Relaxed structures from a DFT study of CH3CH2CH2C adsorbed on Si-terminated C54-TiSi2(111)

They can include metastable forms and reference structures, such as a clean host or a free molecule. Learned potentials proposed many of the starting structures, and made any amorphous part.

A slab (C4H7Si48Ti24), relaxed in rev-vdW-DF2 with the first 30 atoms held:
83
Lattice="11.8869 0 0 -3.2621 11.4608 0 0 0 25" pbc="T T F"
Si 0.07 2.651 6
Si 6.014 2.651 6
Si 2.945 6.471 6
Si 8.889 6.471 6
Si -0.123 10.292 6
Si 5.82 10.292 6
Si 3.042 1.896 6.934
Si 8.986 1.896 6.934
Si -0.026 5.716 6.934
Si 5.917 5.716 6.934
Si 2.849 9.536 6.934
Si 8.792 9.536 6.934
Ti 5.072 0.384 7.256
Ti 11.016 0.384 7.256
Ti 2.004 4.204 7.256
Ti 7.947 4.204 7.256
Ti -1.065 8.024 7.256
Ti 4.879 8.024 7.256
Ti -0.968 3.448 8.19
Ti 4.975 3.448 8.19
Ti 1.907 7.269 8.19
Ti 7.85 7.269 8.19
Ti -1.162 11.089 8.19
Ti 4.782 11.089 8.19
Si 1.062 1.936 8.512
Si 7.005 1.936 8.512
Si 3.937 5.757 8.512
Si 9.88 5.757 8.512
Si 0.868 9.577 8.512
Si 6.812 9.577 8.512
Si 3.993 1.213 9.453
Si 9.942 1.206 9.458
Si 0.929 5.035 9.454
Si 6.881 5.023 9.451
Si -2.138 8.854 9.456
Si 3.823 8.851 9.46
Si 8.858 3.441 9.726
Si 2.912 3.46 9.725
Si 5.799 7.261 9.73
Si 8.666 11.091 9.723
Si -0.129 7.288 9.767
Si 2.74 11.093 9.752
Si -0.064 2.721 10.53
Si 5.894 2.682 10.538
Si 2.834 6.535 10.547
Si 8.754 6.511 10.534
Si 5.705 10.336 10.538
Si -0.241 10.383 10.596
Ti 1.957 1.219 11.068
Ti 7.939 1.175 11.138
Ti -1.087 5.015 11.12
Ti 4.875 4.982 11.091
Ti 7.748 8.827 11.135
Ti 1.82 8.814 11.215
Ti 4.912 0.431 11.899
Ti 10.914 0.443 11.897
Ti 7.799 4.248 11.891
Ti 1.884 4.293 11.911
Ti -1.24 8.07 11.93
Ti 4.751 8.095 11.891
Si 3.797 2.717 12.236
Si 9.776 2.744 12.248
Si -2.217 10.406 12.235
Si 6.67 6.545 12.262
Si 0.771 6.567 12.253
Si 3.615 10.391 12.318
Si 0.234 2.616 12.885
Si 6.133 2.598 12.9
Si 3.24 6.315 12.882
Si 9.007 6.383 12.892
Si 5.961 10.265 12.891
Si 0.156 10.061 12.973
C 0.62 8.209 13.187
H 2.065 7.637 14.708
C 1.072 8.129 14.669
H -1.751 8.401 15.005
H 1.254 9.145 15.078
H -0.16 6.417 15.152
C 0.099 7.394 15.6
C -1.169 8.183 15.915
H -0.924 9.146 16.392
H 0.634 7.172 16.539
H -1.826 7.624 16.598

A slab (C4H7Si48Ti24), relaxed in rev-vdW-DF2 with the first 30 atoms held:
83
Lattice="11.8869 0 0 -3.2621 11.4608 0 0 0 25" pbc="T T F"
Si 0.07 2.651 6
Si 6.014 2.651 6
Si 2.945 6.471 6
Si 8.889 6.471 6
Si -0.123 10.292 6
Si 5.82 10.292 6
Si 3.042 1.896 6.934
Si 8.986 1.896 6.934
Si -0.026 5.716 6.934
Si 5.917 5.716 6.934
Si 2.849 9.536 6.934
Si 8.792 9.536 6.934
Ti 5.072 0.384 7.256
Ti 11.016 0.384 7.256
Ti 2.004 4.204 7.256
Ti 7.947 4.204 7.256
Ti -1.065 8.024 7.256
Ti 4.879 8.024 7.256
Ti -0.968 3.448 8.19
Ti 4.975 3.448 8.19
Ti 1.907 7.269 8.19
Ti 7.85 7.269 8.19
Ti -1.162 11.089 8.19
Ti 4.782 11.089 8.19
Si 1.062 1.936 8.512
Si 7.005 1.936 8.512
Si 3.937 5.757 8.512
Si 9.88 5.757 8.512
Si 0.868 9.577 8.512
Si 6.812 9.577 8.512
Si 3.993 1.212 9.453
Si 9.943 1.205 9.458
Si 0.93 5.034 9.453
Si 6.881 5.022 9.451
Si -2.138 8.853 9.456
Si 3.823 8.851 9.46
Si 8.858 3.44 9.726
Si 2.913 3.459 9.725
Si 5.799 7.26 9.73
Si 8.667 11.091 9.724
Si -0.13 7.287 9.762
Si 2.739 11.093 9.751
Si -0.064 2.72 10.53
Si 5.894 2.681 10.539
Si 2.836 6.536 10.55
Si 8.752 6.509 10.536
Si 5.704 10.336 10.538
Si -0.241 10.383 10.601
Ti 1.957 1.219 11.068
Ti 7.94 1.175 11.138
Ti -1.088 5.013 11.118
Ti 4.876 4.981 11.091
Ti 7.747 8.827 11.136
Ti 1.819 8.815 11.212
Ti 4.911 0.429 11.901
Ti 10.915 0.443 11.898
Ti 7.8 4.249 11.891
Ti 1.887 4.291 11.912
Ti -1.242 8.067 11.924
Ti 4.751 8.092 11.893
Si 3.8 2.716 12.236
Si 9.776 2.744 12.249
Si 0.777 6.565 12.232
Si -2.216 10.405 12.235
Si 6.67 6.543 12.263
Si 3.618 10.39 12.313
Si 0.233 2.618 12.885
Si 6.136 2.596 12.9
Si 3.24 6.317 12.888
Si 9.005 6.393 12.899
Si 5.963 10.263 12.892
Si 0.16 10.047 12.977
C 0.61 8.193 13.179
H 2.075 7.781 14.737
C 1.008 8.077 14.672
H 0.218 6.093 14.985
H 0.959 9.067 15.173
H -0.904 7.389 15.402
C 0.155 7.087 15.468
C 0.597 6.987 16.925
H 1.645 6.655 16.998
H 0.519 7.961 17.432
H -0.022 6.269 17.48

A slab (C4H7Si48Ti24), relaxed in rev-vdW-DF2 with the first 30 atoms held:
83
Lattice="11.8869 0 0 -3.2621 11.4608 0 0 0 25" pbc="T T F"
Si 0.07 2.651 6
Si 6.014 2.651 6
Si 2.945 6.471 6
Si 8.889 6.471 6
Si -0.123 10.292 6
Si 5.82 10.292 6
Si 3.042 1.896 6.934
Si 8.986 1.896 6.934
Si -0.026 5.716 6.934
Si 5.917 5.716 6.934
Si 2.849 9.536 6.934
Si 8.792 9.536 6.934
Ti 5.072 0.384 7.256
Ti 11.016 0.384 7.256
Ti 2.004 4.204 7.256
Ti 7.947 4.204 7.256
Ti -1.065 8.024 7.256
Ti 4.879 8.024 7.256
Ti -0.968 3.448 8.19
Ti 4.975 3.448 8.19
Ti 1.907 7.269 8.19
Ti 7.85 7.269 8.19
Ti -1.162 11.089 8.19
Ti 4.782 11.089 8.19
Si 1.062 1.936 8.512
Si 7.005 1.936 8.512
Si 3.937 5.757 8.512
Si 9.88 5.757 8.512
Si 0.868 9.577 8.512
Si 6.812 9.577 8.512
Si 0.924 5.033 9.444
Si 6.883 5.023 9.449
Si 3.998 1.214 9.458
Si 9.943 1.204 9.456
Si 3.801 8.838 9.461
Si -2.144 8.857 9.45
Si 8.867 3.447 9.726
Si 2.918 3.459 9.734
Si -0.159 7.278 9.709
Si 5.786 7.257 9.718
Si 2.726 11.087 9.73
Si 8.675 11.094 9.732
Si -0.052 2.697 10.527
Si 5.91 2.695 10.544
Si 8.764 6.525 10.541
Si 5.703 10.339 10.535
Si -0.249 10.35 10.539
Si 2.78 6.511 10.645
Ti 1.999 1.186 11.141
Ti 7.944 1.173 11.126
Ti -1.092 4.996 11.078
Ti 4.892 4.996 11.09
Ti 1.786 8.837 11.101
Ti 7.74 8.819 11.116
Ti 4.938 0.438 11.904
Ti 10.868 0.434 11.898
Ti 1.88 4.282 11.943
Ti 7.816 4.259 11.891
Ti -1.198 8.074 11.881
Ti 4.771 8.075 11.892
Si 3.847 2.749 12.228
Si 6.719 6.552 12.248
Si 9.766 2.745 12.266
Si 0.741 6.575 12.349
Si -2.315 10.379 12.252
Si 3.618 10.362 12.255
Si 0.209 2.583 12.874
Si 6.168 2.59 12.909
Si 9.069 6.385 12.894
Si 0.028 10.221 12.894
Si 5.957 10.231 12.894
Si 3.339 6.415 13.04
C 1.782 5.622 13.623
H 4.193 4.771 14.977
H 0.311 5.091 15.082
C 1.371 5.403 15.068
H 2.12 3.383 15.259
H 1.426 6.352 15.636
C 2.209 4.342 15.8
C 3.681 4.711 15.954
H 4.222 3.955 16.542
H 3.802 5.683 16.458
H 1.765 4.185 16.798

A slab (C4H7Si48Ti24), relaxed in rev-vdW-DF2 with the first 30 atoms held:
83
Lattice="11.8869 0 0 -3.2621 11.4608 0 0 0 25" pbc="T T F"
Si 0.07 2.651 6
Si 6.014 2.651 6
Si 2.945 6.471 6
Si 8.889 6.471 6
Si -0.123 10.292 6
Si 5.82 10.292 6
Si 3.042 1.896 6.934
Si 8.986 1.896 6.934
Si -0.026 5.716 6.934
Si 5.917 5.716 6.934
Si 2.849 9.536 6.934
Si 8.792 9.536 6.934
Ti 5.072 0.384 7.256
Ti 11.016 0.384 7.256
Ti 2.004 4.204 7.256
Ti 7.947 4.204 7.256
Ti -1.065 8.024 7.256
Ti 4.879 8.024 7.256
Ti -0.968 3.448 8.19
Ti 4.975 3.448 8.19
Ti 1.907 7.269 8.19
Ti 7.85 7.269 8.19
Ti -1.162 11.089 8.19
Ti 4.782 11.089 8.19
Si 1.062 1.936 8.512
Si 7.005 1.936 8.512
Si 3.937 5.757 8.512
Si 9.88 5.757 8.512
Si 0.868 9.577 8.512
Si 6.812 9.577 8.512
Si 0.94 5.025 9.449
Si 6.864 5.036 9.442
Si 4 1.205 9.456
Si 9.939 1.215 9.458
Si -2.142 8.838 9.46
Si 3.8 8.857 9.45
Si 2.923 3.447 9.725
Si 8.857 3.464 9.734
Si -0.157 7.258 9.719
Si 5.784 7.28 9.707
Si 2.73 11.093 9.731
Si 8.668 11.087 9.729
Si -0.027 2.699 10.544
Si 5.893 2.7 10.526
Si 2.821 6.526 10.54
Si -0.242 10.338 10.536
Si 5.694 10.351 10.54
Si 8.729 6.513 10.647
Ti 2.001 1.172 11.125
Ti 7.94 1.186 11.141
Ti -1.05 4.998 11.093
Ti 4.849 4.995 11.078
Ti 1.797 8.819 11.116
Ti 7.73 8.838 11.099
Ti 4.925 0.432 11.898
Ti 10.886 0.435 11.904
Ti 1.873 4.258 11.891
Ti -1.171 8.073 11.894
Ti 4.748 8.074 11.88
Ti 7.825 4.283 11.968
Si 9.804 2.744 12.192
Si 0.779 6.553 12.248
Si 3.82 2.743 12.267
Si 6.695 6.578 12.318
Si -2.322 10.36 12.254
Si 3.63 10.378 12.25
Si 0.23 2.584 12.911
Si 6.147 2.578 12.872
Si 3.13 6.384 12.893
Si 0.017 10.23 12.896
Si 5.973 10.222 12.895
Si 9.285 6.408 13.043
C 7.715 5.618 13.626
H 8.82 3.186 14.832
H 6.313 5.041 15.149
C 7.276 5.583 15.083
H 7.08 6.61 15.442
C 8.463 3.425 15.846
H 9.265 5.435 15.919
H 7.509 2.893 15.993
C 8.289 4.927 16.036
H 9.192 3.014 16.56
H 7.963 5.131 17.07

A slab (C4H7Si48Ti24), relaxed in rev-vdW-DF2 with the first 30 atoms held:
83
Lattice="11.8869 0 0 -3.2621 11.4608 0 0 0 25" pbc="T T F"
Si 0.07 2.651 6
Si 6.014 2.651 6
Si 2.945 6.471 6
Si 8.889 6.471 6
Si -0.123 10.292 6
Si 5.82 10.292 6
Si 3.042 1.896 6.934
Si 8.986 1.896 6.934
Si -0.026 5.716 6.934
Si 5.917 5.716 6.934
Si 2.849 9.536 6.934
Si 8.792 9.536 6.934
Ti 5.072 0.384 7.256
Ti 11.016 0.384 7.256
Ti 2.004 4.204 7.256
Ti 7.947 4.204 7.256
Ti -1.065 8.024 7.256
Ti 4.879 8.024 7.256
Ti -0.968 3.448 8.19
Ti 4.975 3.448 8.19
Ti 1.907 7.269 8.19
Ti 7.85 7.269 8.19
Ti -1.162 11.089 8.19
Ti 4.782 11.089 8.19
Si 1.062 1.936 8.512
Si 7.005 1.936 8.512
Si 3.937 5.757 8.512
Si 9.88 5.757 8.512
Si 0.868 9.577 8.512
Si 6.812 9.577 8.512
Si 0.94 5.023 9.45
Si 6.867 5.033 9.445
Si 3.798 8.859 9.448
Si 4 1.204 9.456
Si 9.941 1.214 9.459
Si -2.141 8.839 9.46
Si 2.923 3.446 9.724
Si 8.86 3.461 9.74
Si -0.158 7.256 9.718
Si 5.78 7.278 9.703
Si 2.731 11.096 9.732
Si 8.669 11.087 9.729
Si -0.034 2.695 10.543
Si 5.894 2.699 10.531
Si 2.82 6.527 10.54
Si -0.241 10.339 10.534
Si 5.693 10.35 10.539
Si 8.729 6.512 10.647
Ti 2.001 1.173 11.126
Ti 7.944 1.186 11.143
Ti -1.05 4.995 11.094
Ti 4.848 4.996 11.074
Ti 1.797 8.82 11.117
Ti 7.73 8.838 11.098
Ti 4.924 0.433 11.898
Ti 10.883 0.438 11.904
Ti 1.877 4.256 11.89
Ti -1.17 8.072 11.892
Ti 4.742 8.076 11.877
Ti 7.824 4.284 11.954
Si 9.792 2.749 12.236
Si 0.779 6.55 12.246
Si 3.828 2.744 12.264
Si 6.687 6.577 12.316
Si -2.327 10.36 12.257
Si 3.628 10.38 12.252
Si 0.228 2.589 12.907
Si 6.159 2.572 12.879
Si 3.129 6.381 12.892
Si 0.013 10.23 12.894
Si 5.972 10.221 12.892
Si 9.276 6.42 13.044
C 7.707 5.648 13.624
H 8.097 8.254 14.909
H 6.437 4.729 15.084
C 7.252 5.476 15.064
H 5.874 7.135 15.206
H 8.077 5.037 15.655
C 6.752 6.753 15.76
C 7.793 7.861 15.892
H 8.701 7.498 16.401
H 7.397 8.707 16.472
H 6.385 6.47 16.762
